Relaxed crystal structures

Sr2RhO3 (Immm), relaxed in r2SCAN+rVV10:
{"group": "Immm", "cell": {"a": 3.587, "b": 3.83, "c": 12.947}, "sites": [["Sr", "4i", 0, 0, 0.3511], ["Rh", "2a", 0, 0, 0], ["O", "2d", 0.5, 0, 0.5], ["O", "4i", 0, 0, 0.1611]]}

Sr2CoO3 (Immm), relaxed in r2SCAN+rVV10:
{"group": "Immm", "cell": {"a": 3.543, "b": 3.866, "c": 12.438}, "sites": [["Sr", "4i", 0, 0, 0.3544], ["Co", "2a", 0, 0, 0], ["O", "2d", 0.5, 0, 0.5], ["O", "4i", 0, 0, 0.1526]]}

Ra2CoO3 (Immm), relaxed in r2SCAN+rVV10:
{"group": "Immm", "cell": {"a": 3.884, "b": 4.324, "c": 13.243}, "sites": [["Ra", "4i", 0, 0, 0.3575], ["Co", "2a", 0, 0, 0], ["O", "2d", 0.5, 0, 0.5], ["O", "4i", 0, 0, 0.1397]]}

Ra2MgO3 (Immm), relaxed in r2SCAN+rVV10:
{"group": "Immm", "cell": {"a": 3.849, "b": 4.229, "c": 13.888}, "sites": [["Ra", "4i", 0, 0, 0.35], ["Mg", "2a", 0, 0, 0], ["O", "2d", 0.5, 0, 0.5], ["O", "4i", 0, 0, 0.1451]]}

Ba2CoO3 (Immm), relaxed in r2SCAN+rVV10:
{"group": "Immm", "cell": {"a": 3.771, "b": 4.219, "c": 12.916}, "sites": [["Ba", "4i", 0, 0, 0.357], ["Co", "2a", 0, 0, 0], ["O", "2d", 0.5, 0, 0.5], ["O", "4i", 0, 0, 0.1444]]}

Ba2ZnO3 (Immm), no spin, relaxed in r2SCAN+rVV10:
{"group": "Immm", "cell": {"a": 3.704, "b": 4.267, "c": 13.18}, "sites": [["Ba", "4i", 0, 0, 0.3527], ["Zn", "2a", 0, 0, 0], ["O", "2d", 0.5, 0, 0.5], ["O", "4i", 0, 0, 0.1483]]}

Ca2CoO3 (Immm), relaxed in r2SCAN+rVV10:
{"group": "Immm", "cell": {"a": 3.268, "b": 3.652, "c": 12.146}, "sites": [["Ca", "4i", 0, 0, 0.3493], ["Co", "2a", 0, 0, 0], ["O", "2d", 0.5, 0, 0.5], ["O", "4i", 0, 0, 0.1598]]}
